Relaxed structures from a DFT study of an adlayer of SiF on Si-terminated C54-TiSi2(111)

They can include metastable forms and reference structures, such as a clean host or a free molecule. Learned potentials proposed many of the starting structures, and made any amorphous part.

A slab (FSi49Ti24), relaxed in rev-vdW-DF2 with the first 30 atoms held:
74
Lattice="11.8869 0 0 -3.2621 11.4608 0 0 0 25" pbc="T T F"
Si 0.07 2.651 6
Si 6.014 2.651 6
Si 2.945 6.471 6
Si 8.889 6.471 6
Si -0.123 10.292 6
Si 5.82 10.292 6
Si 3.042 1.896 6.934
Si 8.986 1.896 6.934
Si -0.026 5.716 6.934
Si 5.917 5.716 6.934
Si 2.849 9.536 6.934
Si 8.792 9.536 6.934
Ti 5.072 0.384 7.256
Ti 11.016 0.384 7.256
Ti 2.004 4.204 7.256
Ti 7.947 4.204 7.256
Ti -1.065 8.024 7.256
Ti 4.879 8.024 7.256
Ti -0.968 3.448 8.19
Ti 4.975 3.448 8.19
Ti 1.907 7.269 8.19
Ti 7.85 7.269 8.19
Ti -1.162 11.089 8.19
Ti 4.782 11.089 8.19
Si 1.062 1.936 8.512
Si 7.005 1.936 8.512
Si 3.937 5.757 8.512
Si 9.88 5.757 8.512
Si 0.868 9.577 8.512
Si 6.812 9.577 8.512
Si 6.905 5.028 9.444
Si -2.154 8.851 9.45
Si 3.989 1.209 9.455
Si 9.943 1.199 9.458
Si 0.924 5.033 9.462
Si 3.801 8.852 9.466
Si 8.877 3.443 9.734
Si 2.906 3.464 9.714
Si 5.797 7.248 9.729
Si -0.163 7.283 9.714
Si 2.729 11.098 9.733
Si 8.669 11.095 9.735
Si -0.069 2.703 10.55
Si 5.921 2.69 10.533
Si 8.776 6.518 10.545
Si -0.276 10.346 10.539
Si 5.68 10.306 10.539
Si 2.846 6.541 10.642
Ti 1.978 1.19 11.13
Ti 7.948 1.179 11.128
Ti 4.907 4.987 11.081
Ti 7.745 8.811 11.135
Ti 1.758 8.852 11.077
Ti -1.069 5.015 11.162
Ti 4.945 0.443 11.891
Ti 10.856 0.439 11.897
Ti 1.89 4.236 11.926
Ti 7.822 4.26 11.888
Ti -1.225 8.081 11.883
Ti 4.743 8.053 11.892
Si 3.858 2.718 12.164
Si 0.906 6.62 12.183
Si 9.774 2.75 12.268
Si 6.683 6.527 12.294
Si -2.339 10.386 12.259
Si 3.587 10.373 12.312
Si 0.215 2.593 12.914
Si 6.18 2.595 12.9
Si 9.02 6.423 12.904
Si 5.942 10.246 12.898
Si -0.01 10.292 12.899
Si 3.528 5.923 13.037
Si 2.599 8.069 13.362
F 2.316 8.509 14.895

A slab (FSi49Ti24), relaxed in rev-vdW-DF2 with the first 30 atoms held:
74
Lattice="11.8869 0 0 -3.2621 11.4608 0 0 0 25" pbc="T T F"
Si 0.07 2.651 6
Si 6.014 2.651 6
Si 2.945 6.471 6
Si 8.889 6.471 6
Si -0.123 10.292 6
Si 5.82 10.292 6
Si 3.042 1.896 6.934
Si 8.986 1.896 6.934
Si -0.026 5.716 6.934
Si 5.917 5.716 6.934
Si 2.849 9.536 6.934
Si 8.792 9.536 6.934
Ti 5.072 0.384 7.256
Ti 11.016 0.384 7.256
Ti 2.004 4.204 7.256
Ti 7.947 4.204 7.256
Ti -1.065 8.024 7.256
Ti 4.879 8.024 7.256
Ti -0.968 3.448 8.19
Ti 4.975 3.448 8.19
Ti 1.907 7.269 8.19
Ti 7.85 7.269 8.19
Ti -1.162 11.089 8.19
Ti 4.782 11.089 8.19
Si 1.062 1.936 8.512
Si 7.005 1.936 8.512
Si 3.937 5.757 8.512
Si 9.88 5.757 8.512
Si 0.868 9.577 8.512
Si 6.812 9.577 8.512
Si -2.121 8.841 9.445
Si 3.801 8.842 9.447
Si 3.997 1.219 9.454
Si 9.95 1.199 9.452
Si 0.926 5.02 9.454
Si 6.872 5.023 9.454
Si 8.869 3.442 9.731
Si 2.923 3.457 9.712
Si -0.158 7.246 9.717
Si 5.796 7.269 9.722
Si 2.718 11.094 9.726
Si 8.679 11.081 9.733
Si -0.053 2.691 10.525
Si 2.817 6.506 10.535
Si 8.772 6.488 10.535
Si -0.252 10.351 10.538
Si 5.887 2.721 10.634
Si 5.758 10.307 10.73
Ti 7.935 1.187 11.044
Ti 1.995 1.189 11.137
Ti -1.069 4.988 11.126
Ti 4.852 5.029 11.084
Ti 1.759 8.786 11.052
Ti 7.8 8.781 11.092
Ti 4.954 0.431 11.941
Ti 10.884 0.424 11.905
Ti 1.897 4.24 11.89
Ti 7.803 4.246 11.898
Ti -1.187 8.063 11.891
Ti 4.757 8.07 11.89
Si 3.946 2.768 12.241
Si 0.771 6.542 12.245
Si 3.577 10.286 12.174
Si 9.727 2.72 12.289
Si 6.71 6.572 12.257
Si -2.313 10.36 12.273
Si 0.19 2.607 12.873
Si 3.108 6.432 12.897
Si 9.038 6.409 12.891
Si 0.03 10.21 12.897
Si 6.316 2.509 13.08
Si 5.629 11.146 13.256
Si 6.732 0.359 13.978
F 3.02 11.407 15.484

A slab (FSi49Ti24), relaxed in rev-vdW-DF2 with the first 30 atoms held:
74
Lattice="11.8869 0 0 -3.2621 11.4608 0 0 0 25" pbc="T T F"
Si 0.07 2.651 6
Si 6.014 2.651 6
Si 2.945 6.471 6
Si 8.889 6.471 6
Si -0.123 10.292 6
Si 5.82 10.292 6
Si 3.042 1.896 6.934
Si 8.986 1.896 6.934
Si -0.026 5.716 6.934
Si 5.917 5.716 6.934
Si 2.849 9.536 6.934
Si 8.792 9.536 6.934
Ti 5.072 0.384 7.256
Ti 11.016 0.384 7.256
Ti 2.004 4.204 7.256
Ti 7.947 4.204 7.256
Ti -1.065 8.024 7.256
Ti 4.879 8.024 7.256
Ti -0.968 3.448 8.19
Ti 4.975 3.448 8.19
Ti 1.907 7.269 8.19
Ti 7.85 7.269 8.19
Ti -1.162 11.089 8.19
Ti 4.782 11.089 8.19
Si 1.062 1.936 8.512
Si 7.005 1.936 8.512
Si 3.937 5.757 8.512
Si 9.88 5.757 8.512
Si 0.868 9.577 8.512
Si 6.812 9.577 8.512
Si 3.999 1.206 9.461
Si 9.937 1.206 9.458
Si 0.926 5.034 9.454
Si 6.874 5.021 9.465
Si -2.148 8.843 9.459
Si 3.824 8.846 9.454
Si 2.918 3.448 9.749
Si 8.862 3.451 9.732
Si -0.149 7.283 9.726
Si 5.805 7.264 9.738
Si 2.74 11.079 9.741
Si 8.67 11.092 9.727
Si 5.868 2.666 10.512
Si 2.834 6.514 10.536
Si 8.755 6.53 10.542
Si 5.712 10.343 10.539
Si -0.062 2.72 10.554
Si -0.235 10.35 10.604
Ti 1.961 1.185 11.016
Ti 7.937 1.174 11.146
Ti -1.088 5.02 11.121
Ti 4.87 4.998 11.139
Ti 1.81 8.818 11.108
Ti 7.757 8.847 11.161
Ti 4.905 0.405 11.904
Ti 10.891 0.429 11.892
Ti 1.857 4.278 11.898
Ti 7.804 4.258 11.903
Ti -1.191 8.09 11.898
Ti 4.748 8.08 11.893
Si 9.78 2.741 12.23
Si 0.755 6.567 12.221
Si 6.702 6.575 12.264
Si 3.604 10.354 12.276
Si -2.084 10.461 12.26
Si 3.676 2.669 12.473
Si 6.086 2.627 12.845
Si 0.256 2.579 12.919
Si 3.08 6.442 12.902
Si 9.037 6.428 12.902
Si 5.941 10.252 12.898
Si 0.409 9.844 13.201
Si 2.767 0.6 13.555
F 0.87 9.307 14.675

A slab (FSi49Ti24), relaxed in rev-vdW-DF2 with the first 30 atoms held:
74
Lattice="11.8869 0 0 -3.2621 11.4608 0 0 0 25" pbc="T T F"
Si 0.07 2.651 6
Si 6.014 2.651 6
Si 2.945 6.471 6
Si 8.889 6.471 6
Si -0.123 10.292 6
Si 5.82 10.292 6
Si 3.042 1.896 6.934
Si 8.986 1.896 6.934
Si -0.026 5.716 6.934
Si 5.917 5.716 6.934
Si 2.849 9.536 6.934
Si 8.792 9.536 6.934
Ti 5.072 0.384 7.256
Ti 11.016 0.384 7.256
Ti 2.004 4.204 7.256
Ti 7.947 4.204 7.256
Ti -1.065 8.024 7.256
Ti 4.879 8.024 7.256
Ti -0.968 3.448 8.19
Ti 4.975 3.448 8.19
Ti 1.907 7.269 8.19
Ti 7.85 7.269 8.19
Ti -1.162 11.089 8.19
Ti 4.782 11.089 8.19
Si 1.062 1.936 8.512
Si 7.005 1.936 8.512
Si 3.937 5.757 8.512
Si 9.88 5.757 8.512
Si 0.868 9.577 8.512
Si 6.812 9.577 8.512
Si 3.996 1.203 9.448
Si 9.959 1.2 9.445
Si 0.928 5.039 9.455
Si 6.88 5.019 9.451
Si -2.143 8.84 9.454
Si 3.802 8.844 9.454
Si 8.873 3.441 9.733
Si 2.912 3.455 9.726
Si -0.145 7.277 9.713
Si 5.8 7.263 9.73
Si 2.728 11.089 9.722
Si 8.66 11.067 9.717
Si -0.06 2.71 10.538
Si 8.763 6.511 10.525
Si -0.252 10.326 10.535
Si 5.703 10.309 10.534
Si 2.818 6.542 10.633
Si 5.952 2.667 10.729
Ti 4.866 5.008 11.045
Ti 1.952 1.146 11.053
Ti 7.994 1.141 11.093
Ti -1.074 5.01 11.137
Ti 1.784 8.849 11.084
Ti 7.749 8.809 11.126
Ti 4.952 0.431 11.891
Ti 10.894 0.422 11.892
Ti 7.814 4.245 11.905
Ti 1.884 4.252 11.94
Ti -1.171 8.06 11.89
Ti 4.734 8.067 11.897
Si 3.769 2.647 12.173
Si 0.877 6.589 12.242
Si -2.297 10.363 12.247
Si 9.767 2.72 12.276
Si 6.658 6.541 12.289
Si 3.642 10.392 12.256
Si 0.224 2.57 12.897
Si 9.007 6.43 12.874
Si 5.969 10.23 12.891
Si 0.041 10.254 12.896
Si 3.248 6.329 13.079
Si 5.821 3.505 13.255
Si 3.661 4.179 13.979
F 3.21 3.762 15.483

A slab (F4Si52Ti24), relaxed in rev-vdW-DF2 with the first 30 atoms held:
80
Lattice="11.8869 0 0 -3.2621 11.4608 0 0 0 25" pbc="T T F"
Si 0.07 2.651 6
Si 6.014 2.651 6
Si 2.945 6.471 6
Si 8.889 6.471 6
Si -0.123 10.292 6
Si 5.82 10.292 6
Si 3.042 1.896 6.934
Si 8.986 1.896 6.934
Si -0.026 5.716 6.934
Si 5.917 5.716 6.934
Si 2.849 9.536 6.934
Si 8.792 9.536 6.934
Ti 5.072 0.384 7.256
Ti 11.016 0.384 7.256
Ti 2.004 4.204 7.256
Ti 7.947 4.204 7.256
Ti -1.065 8.024 7.256
Ti 4.879 8.024 7.256
Ti -0.968 3.448 8.19
Ti 4.975 3.448 8.19
Ti 1.907 7.269 8.19
Ti 7.85 7.269 8.19
Ti -1.162 11.089 8.19
Ti 4.782 11.089 8.19
Si 1.062 1.936 8.512
Si 7.005 1.936 8.512
Si 3.937 5.757 8.512
Si 9.88 5.757 8.512
Si 0.868 9.577 8.512
Si 6.812 9.577 8.512
Si 9.942 1.212 9.437
Si 0.903 5.028 9.447
Si 3.843 8.842 9.417
Si 3.985 1.207 9.465
Si 6.874 5.029 9.454
Si -2.143 8.839 9.457
Si 2.917 3.468 9.741
Si -0.172 7.261 9.701
Si 5.809 7.272 9.734
Si 2.713 11.075 9.721
Si 8.664 11.088 9.703
Si 8.869 3.447 9.752
Si 8.753 6.501 10.542
Si 5.701 10.322 10.518
Si -0.06 2.686 10.557
Si 5.905 2.693 10.597
Si 2.878 6.526 10.627
Si -0.252 10.327 10.652
Ti 1.784 8.77 10.865
Ti 1.994 1.169 11.139
Ti 7.971 1.178 11.123
Ti -1.076 5.003 11.148
Ti 7.742 8.834 11.12
Ti 4.911 5.049 11.18
Ti 4.944 0.372 11.913
Ti 10.852 0.455 11.855
Ti 7.754 4.242 11.896
Ti -1.108 8.087 11.929
Ti 4.748 8.071 11.913
Ti 1.894 4.212 11.954
Si 0.907 6.567 12.134
Si -2.257 10.391 12.194
Si 3.878 2.691 12.255
Si 9.74 2.749 12.289
Si 6.727 6.613 12.293
Si 3.516 10.223 12.337
Si 5.995 10.246 12.849
Si 0.174 2.641 12.935
Si 9.052 6.455 12.898
Si 6.423 2.204 12.988
Si 3.24 6.167 13.113
Si 1.006 9.416 13.22
Si -0.428 11.283 13.428
Si 5.703 4.39 13.743
Si 3.011 8.435 13.964
Si 3.435 4.065 14.2
F 2.557 0.376 14.924
F 6.482 5.039 15.023
F 3.525 8.517 15.498
F 2.888 3.65 15.663

A slab (F4Si52Ti24), relaxed in rev-vdW-DF2 with the first 30 atoms held:
80
Lattice="11.8869 0 0 -3.2621 11.4608 0 0 0 25" pbc="T T F"
Si 0.07 2.651 6
Si 6.014 2.651 6
Si 2.945 6.471 6
Si 8.889 6.471 6
Si -0.123 10.292 6
Si 5.82 10.292 6
Si 3.042 1.896 6.934
Si 8.986 1.896 6.934
Si -0.026 5.716 6.934
Si 5.917 5.716 6.934
Si 2.849 9.536 6.934
Si 8.792 9.536 6.934
Ti 5.072 0.384 7.256
Ti 11.016 0.384 7.256
Ti 2.004 4.204 7.256
Ti 7.947 4.204 7.256
Ti -1.065 8.024 7.256
Ti 4.879 8.024 7.256
Ti -0.968 3.448 8.19
Ti 4.975 3.448 8.19
Ti 1.907 7.269 8.19
Ti 7.85 7.269 8.19
Ti -1.162 11.089 8.19
Ti 4.782 11.089 8.19
Si 1.062 1.936 8.512
Si 7.005 1.936 8.512
Si 3.937 5.757 8.512
Si 9.88 5.757 8.512
Si 0.868 9.577 8.512
Si 6.812 9.577 8.512
Si 9.92 1.202 9.448
Si 0.93 5.02 9.45
Si 6.916 5.026 9.427
Si 3.819 8.849 9.433
Si 3.976 1.187 9.459
Si -2.146 8.856 9.453
Si 2.916 3.439 9.694
Si 8.865 3.439 9.739
Si -0.153 7.275 9.726
Si 5.779 7.255 9.718
Si 2.732 11.079 9.739
Si 8.67 11.1 9.72
Si -0.095 2.672 10.525
Si 5.896 2.661 10.546
Si 8.759 6.535 10.547
Si 5.692 10.34 10.544
Si 2.87 6.492 10.697
Si -0.224 10.346 10.679
Ti 4.899 4.97 10.961
Ti 1.957 1.204 11.074
Ti -1.106 4.974 11.073
Ti 1.846 8.8 11.09
Ti 7.943 1.195 11.163
Ti 7.746 8.855 11.159
Ti 4.954 0.414 11.917
Ti 10.851 0.427 11.876
Ti 1.922 4.245 11.864
Ti 7.801 4.27 11.903
Ti 4.722 8.024 11.899
Ti -1.131 8.065 11.959
Si 0.794 6.47 12.132
Si 3.808 2.731 12.227
Si -2.178 10.414 12.207
Si 9.751 2.74 12.285
Si 6.735 6.568 12.29
Si 3.63 10.35 12.281
Si 6.16 2.568 12.941
Si 0.194 2.669 12.879
Si 9.144 6.379 12.89
Si 5.948 10.224 12.904
Si 0.667 9.779 13.161
Si 2.715 0.33 13.347
Si 3.703 5.579 13.265
Si 2.776 7.821 13.715
Si 5.897 4.88 13.821
Si 0.449 7.696 14.163
F 2.494 0.862 14.858
F 3.454 8.548 15.019
F 6.441 4.989 15.346
F -0.088 7.222 15.611

A slab (F4Si52Ti24), relaxed in rev-vdW-DF2 with the first 30 atoms held:
80
Lattice="11.8869 0 0 -3.2621 11.4608 0 0 0 25" pbc="T T F"
Si 0.07 2.651 6
Si 6.014 2.651 6
Si 2.945 6.471 6
Si 8.889 6.471 6
Si -0.123 10.292 6
Si 5.82 10.292 6
Si 3.042 1.896 6.934
Si 8.986 1.896 6.934
Si -0.026 5.716 6.934
Si 5.917 5.716 6.934
Si 2.849 9.536 6.934
Si 8.792 9.536 6.934
Ti 5.072 0.384 7.256
Ti 11.016 0.384 7.256
Ti 2.004 4.204 7.256
Ti 7.947 4.204 7.256
Ti -1.065 8.024 7.256
Ti 4.879 8.024 7.256
Ti -0.968 3.448 8.19
Ti 4.975 3.448 8.19
Ti 1.907 7.269 8.19
Ti 7.85 7.269 8.19
Ti -1.162 11.089 8.19
Ti 4.782 11.089 8.19
Si 1.062 1.936 8.512
Si 7.005 1.936 8.512
Si 3.937 5.757 8.512
Si 9.88 5.757 8.512
Si 0.868 9.577 8.512
Si 6.812 9.577 8.512
Si 3.995 1.204 9.443
Si 9.971 1.184 9.438
Si 6.889 5.021 9.443
Si -2.133 8.839 9.429
Si 0.918 5.025 9.452
Si 3.796 8.833 9.458
Si 8.87 3.425 9.727
Si 2.911 3.461 9.714
Si -0.153 7.262 9.707
Si 5.801 7.259 9.723
Si 2.711 11.086 9.695
Si 8.676 11.075 9.737
Si -0.065 2.698 10.546
Si 8.769 6.483 10.539
Si -0.287 10.326 10.531
Si 2.828 6.52 10.647
Si 5.911 2.694 10.66
Si 5.781 10.283 10.805
Ti 7.936 1.154 10.978
Ti 1.742 8.834 11.036
Ti 1.968 1.158 11.093
Ti 4.897 5.021 11.099
Ti 7.824 8.781 11.089
Ti -1.071 5.008 11.156
Ti 4.999 0.415 11.905
Ti 10.883 0.445 11.914
Ti 1.891 4.21 11.934
Ti 7.819 4.259 11.885
Ti 4.755 8.02 11.89
Ti -1.199 8.061 11.868
Si 3.882 2.671 12.139
Si 0.909 6.591 12.197
Si 6.754 6.602 12.25
Si 3.675 10.298 12.165
Si 9.729 2.708 12.305
Si -2.328 10.359 12.289
Si 0.227 2.583 12.901
Si 9.062 6.426 12.899
Si 0.011 10.313 12.887
Si 6.908 2.153 13.074
Si 3.614 5.919 13.119
Si 8.823 0.139 13.337
Si 2.553 8.021 13.318
Si 5.671 4.263 13.594
Si 6.558 0.139 14.143
Si 3.411 3.837 14.179
F 2.274 8.523 14.832
F 6.395 4.971 14.885
F 2.884 3.288 15.604
F 2.911 11.294 15.675

A slab (F6Si54Ti24), relaxed in rev-vdW-DF2 with the first 30 atoms held:
84
Lattice="11.8869 0 0 -3.2621 11.4608 0 0 0 25" pbc="T T F"
Si 0.07 2.651 6
Si 6.014 2.651 6
Si 2.945 6.471 6
Si 8.889 6.471 6
Si -0.123 10.292 6
Si 5.82 10.292 6
Si 3.042 1.896 6.934
Si 8.986 1.896 6.934
Si -0.026 5.716 6.934
Si 5.917 5.716 6.934
Si 2.849 9.536 6.934
Si 8.792 9.536 6.934
Ti 5.072 0.384 7.256
Ti 11.016 0.384 7.256
Ti 2.004 4.204 7.256
Ti 7.947 4.204 7.256
Ti -1.065 8.024 7.256
Ti 4.879 8.024 7.256
Ti -0.968 3.448 8.19
Ti 4.975 3.448 8.19
Ti 1.907 7.269 8.19
Ti 7.85 7.269 8.19
Ti -1.162 11.089 8.19
Ti 4.782 11.089 8.19
Si 1.062 1.936 8.512
Si 7.005 1.936 8.512
Si 3.937 5.757 8.512
Si 9.88 5.757 8.512
Si 0.868 9.577 8.512
Si 6.812 9.577 8.512
Si 3.994 1.193 9.438
Si 9.961 1.19 9.433
Si 0.928 5.019 9.449
Si 6.887 5.022 9.442
Si 3.79 8.84 9.439
Si -2.12 8.858 9.44
Si 2.918 3.449 9.707
Si 8.863 3.428 9.727
Si -0.139 7.27 9.729
Si 5.795 7.262 9.703
Si 2.722 11.094 9.717
Si 8.668 11.078 9.725
Si -0.084 2.666 10.544
Si 8.777 6.518 10.539
Si 5.733 10.313 10.588
Si -0.218 10.35 10.64
Si 5.909 2.69 10.659
Si 2.834 6.508 10.665
Ti 1.959 1.165 11.04
Ti 7.944 1.154 11
Ti -1.095 4.974 11.09
Ti 4.896 5.017 11.111
Ti 1.831 8.839 11.103
Ti 7.786 8.836 11.089
Ti 10.856 0.369 11.946
Ti 1.894 4.189 11.917
Ti 7.829 4.266 11.882
Ti 4.739 8.027 11.861
Ti -1.143 8.05 11.941
Ti 5.002 0.371 11.954
Si 3.877 2.631 12.148
Si 0.815 6.469 12.186
Si 6.765 6.596 12.185
Si -2.179 10.389 12.243
Si 3.826 10.364 12.216
Si 9.734 2.704 12.356
Si 0.262 2.546 12.892
Si 9.072 6.42 12.913
Si 6.811 2.221 13.044
Si 3.549 5.922 13.124
Si 0.169 10.126 13.09
Si 6.351 9.653 13.181
Si 8.748 0.508 13.434
Si 5.629 4.342 13.601
Si 2.769 8.12 13.681
Si 0.468 7.942 14.043
Si 6.508 0.229 14.22
Si 3.391 3.813 14.172
F 6.799 9.254 14.691
F 6.368 5.055 14.872
F 3.453 8.789 15.012
F 0.003 7.513 15.533
F 2.841 3.263 15.584
F 6.069 0.092 15.759

A slab (F6Si54Ti24), relaxed in rev-vdW-DF2 with the first 30 atoms held:
84
Lattice="11.8869 0 0 -3.2621 11.4608 0 0 0 25" pbc="T T F"
Si 0.07 2.651 6
Si 6.014 2.651 6
Si 2.945 6.471 6
Si 8.889 6.471 6
Si -0.123 10.292 6
Si 5.82 10.292 6
Si 3.042 1.896 6.934
Si 8.986 1.896 6.934
Si -0.026 5.716 6.934
Si 5.917 5.716 6.934
Si 2.849 9.536 6.934
Si 8.792 9.536 6.934
Ti 5.072 0.384 7.256
Ti 11.016 0.384 7.256
Ti 2.004 4.204 7.256
Ti 7.947 4.204 7.256
Ti -1.065 8.024 7.256
Ti 4.879 8.024 7.256
Ti -0.968 3.448 8.19
Ti 4.975 3.448 8.19
Ti 1.907 7.269 8.19
Ti 7.85 7.269 8.19
Ti -1.162 11.089 8.19
Ti 4.782 11.089 8.19
Si 1.062 1.936 8.512
Si 7.005 1.936 8.512
Si 3.937 5.757 8.512
Si 9.88 5.757 8.512
Si 0.868 9.577 8.512
Si 6.812 9.577 8.512
Si 9.947 1.214 9.429
Si 0.924 5.03 9.438
Si 6.866 5.027 9.443
Si -2.137 8.839 9.427
Si 3.843 8.851 9.403
Si 3.979 1.191 9.461
Si 8.86 3.447 9.73
Si 2.917 3.454 9.732
Si -0.169 7.264 9.698
Si 5.791 7.287 9.739
Si 2.715 11.08 9.695
Si 8.661 11.084 9.695
Si -0.038 2.691 10.543
Si 5.897 2.693 10.613
Si 2.872 6.543 10.611
Si 8.782 6.494 10.587
Si -0.248 10.304 10.648
Si 5.741 10.324 10.709
Ti 1.787 8.779 10.855
Ti 1.997 1.164 11.13
Ti 7.96 1.182 11.054
Ti -1.042 5.002 11.121
Ti 4.873 5.022 11.085
Ti 7.802 8.825 11.112
Ti 4.954 0.312 11.909
Ti 10.877 0.44 11.866
Ti 7.76 4.195 11.905
Ti -1.18 8.011 11.911
Ti 1.946 4.221 11.963
Ti 4.775 8.042 11.99
Si 3.699 10.298 12.139
Si -2.218 10.403 12.145
Si 3.901 2.652 12.242
Si 0.919 6.581 12.152
Si 9.76 2.703 12.251
Si 6.747 6.499 12.26
Si 0.196 2.636 12.918
Si 6.434 2.118 12.97
Si 9.252 6.026 12.978
Si 3.225 6.229 13.08
Si 6.463 10.01 13.121
Si 0.842 9.298 13.202
Si -0.403 11.305 13.436
Si 8.52 8.264 13.659
Si 5.975 4.326 13.837
Si 2.998 8.707 13.839
Si 3.647 4.138 14.118
Si 6.289 7.906 14.209
F 2.563 0.411 14.917
F -2.546 8.947 14.894
F 6.681 4.722 15.248
F 3.388 8.912 15.396
F 3.145 3.721 15.597
F 5.767 7.489 15.675

A slab (F6Si54Ti24), relaxed in rev-vdW-DF2 with the first 30 atoms held:
84
Lattice="11.8869 0 0 -3.2621 11.4608 0 0 0 25" pbc="T T F"
Si 0.07 2.651 6
Si 6.014 2.651 6
Si 2.945 6.471 6
Si 8.889 6.471 6
Si -0.123 10.292 6
Si 5.82 10.292 6
Si 3.042 1.896 6.934
Si 8.986 1.896 6.934
Si -0.026 5.716 6.934
Si 5.917 5.716 6.934
Si 2.849 9.536 6.934
Si 8.792 9.536 6.934
Ti 5.072 0.384 7.256
Ti 11.016 0.384 7.256
Ti 2.004 4.204 7.256
Ti 7.947 4.204 7.256
Ti -1.065 8.024 7.256
Ti 4.879 8.024 7.256
Ti -0.968 3.448 8.19
Ti 4.975 3.448 8.19
Ti 1.907 7.269 8.19
Ti 7.85 7.269 8.19
Ti -1.162 11.089 8.19
Ti 4.782 11.089 8.19
Si 1.062 1.936 8.512
Si 7.005 1.936 8.512
Si 3.937 5.757 8.512
Si 9.88 5.757 8.512
Si 0.868 9.577 8.512
Si 6.812 9.577 8.512
Si 3.991 1.189 9.436
Si 9.978 1.222 9.428
Si 0.919 5.04 9.43
Si 6.892 4.985 9.449
Si -2.136 8.815 9.417
Si 3.835 8.825 9.458
Si 2.898 3.446 9.713
Si 8.874 3.441 9.695
Si -0.156 7.291 9.745
Si 2.727 11.076 9.711
Si 8.664 11.09 9.685
Si 5.82 7.238 9.757
Si 5.869 2.627 10.627
Si -0.014 2.748 10.62
Si 2.853 6.536 10.65
Si 8.697 6.459 10.561
Si -0.24 10.347 10.628
Si 5.702 10.342 10.551
Ti 1.969 1.168 10.994
Ti 4.868 4.951 10.994
Ti 7.751 8.894 10.956
Ti 7.992 1.191 11.069
Ti -1.076 5.027 11.079
Ti 1.803 8.826 11.058
Ti 4.927 0.282 11.925
Ti 10.992 0.449 11.904
Ti 7.756 4.04 11.917
Ti -1.371 7.921 11.946
Ti 1.984 4.217 11.97
Ti 4.928 8.003 11.976
Si -2.27 10.304 12.149
Si 9.935 2.738 12.209
Si 0.916 6.586 12.231
Si 3.749 10.318 12.245
Si 3.833 2.533 12.276
Si 6.342 5.936 12.915
Si 9.102 5.912 12.941
Si 6.105 10.273 12.921
Si 6.445 2.013 12.967
Si 0.261 9.644 12.975
Si 0.369 2.53 13.079
Si 3.659 5.965 13.099
Si 7.686 7.885 13.242
Si 2.655 8.1 13.306
Si 3.193 0.443 13.848
Si 0.831 0.385 13.993
Si 3.681 3.938 14.242
Si 6.077 3.997 14.26
F 7.784 8.414 14.774
F 2.483 8.525 14.863
F 3.819 0.728 15.32
F -2.931 11.432 15.476
F 3.004 3.662 15.682
F 6.742 3.901 15.732

A slab (F6Si54Ti24), relaxed in rev-vdW-DF2 with the first 30 atoms held:
84
Lattice="11.8869 0 0 -3.2621 11.4608 0 0 0 25" pbc="T T F"
Si 0.07 2.651 6
Si 6.014 2.651 6
Si 2.945 6.471 6
Si 8.889 6.471 6
Si -0.123 10.292 6
Si 5.82 10.292 6
Si 3.042 1.896 6.934
Si 8.986 1.896 6.934
Si -0.026 5.716 6.934
Si 5.917 5.716 6.934
Si 2.849 9.536 6.934
Si 8.792 9.536 6.934
Ti 5.072 0.384 7.256
Ti 11.016 0.384 7.256
Ti 2.004 4.204 7.256
Ti 7.947 4.204 7.256
Ti -1.065 8.024 7.256
Ti 4.879 8.024 7.256
Ti -0.968 3.448 8.19
Ti 4.975 3.448 8.19
Ti 1.907 7.269 8.19
Ti 7.85 7.269 8.19
Ti -1.162 11.089 8.19
Ti 4.782 11.089 8.19
Si 1.062 1.936 8.512
Si 7.005 1.936 8.512
Si 3.937 5.757 8.512
Si 9.88 5.757 8.512
Si 0.868 9.577 8.512
Si 6.812 9.577 8.512
Si 3.996 1.201 9.441
Si 9.956 1.22 9.438
Si 0.938 5.032 9.419
Si -2.153 8.832 9.449
Si 3.828 8.847 9.419
Si 6.871 5.018 9.456
Si 2.924 3.463 9.738
Si 8.86 3.454 9.706
Si -0.137 7.27 9.7
Si 5.782 7.263 9.701
Si 2.7 11.082 9.696
Si 8.681 11.093 9.716
Si 5.691 10.348 10.536
Si 0.009 2.719 10.63
Si 5.893 2.693 10.602
Si 2.868 6.511 10.64
Si 8.774 6.507 10.603
Si -0.234 10.283 10.766
Ti -1.056 5.006 11.023
Ti 1.837 8.801 10.985
Ti 7.676 8.805 11.032
Ti 2.025 1.171 11.061
Ti 7.98 1.214 11.108
Ti 4.925 5.056 11.223
Ti 4.927 0.339 11.896
Ti 10.968 0.402 11.933
Ti 7.822 4.138 11.915
Ti -1.169 7.956 11.892
Ti 4.742 8.036 11.877
Ti 1.89 4.177 11.963
Si 9.965 2.72 12.174
Si 0.907 6.523 12.177
Si 6.902 6.581 12.174
Si -2.308 10.223 12.178
Si 3.698 10.351 12.189
Si 3.873 2.649 12.272
Si 6.05 10.203 12.894
Si 6.392 2.153 12.992
Si 9.393 5.87 12.991
Si 0.399 2.423 13.103
Si 3.289 6.086 13.158
Si 8.567 8.069 13.344
Si 0.578 9.294 13.294
Si 5.629 4.369 13.719
Si 2.766 8.439 13.653
Si 3.191 0.175 13.822
Si 0.825 0.258 14.013
Si 3.386 3.983 14.25
F 6.435 5.09 14.941
F 8.255 8.51 14.863
F 3.355 8.844 15.114
F 3.795 0.747 15.223
F -2.961 11.404 15.512
F 2.762 3.585 15.684
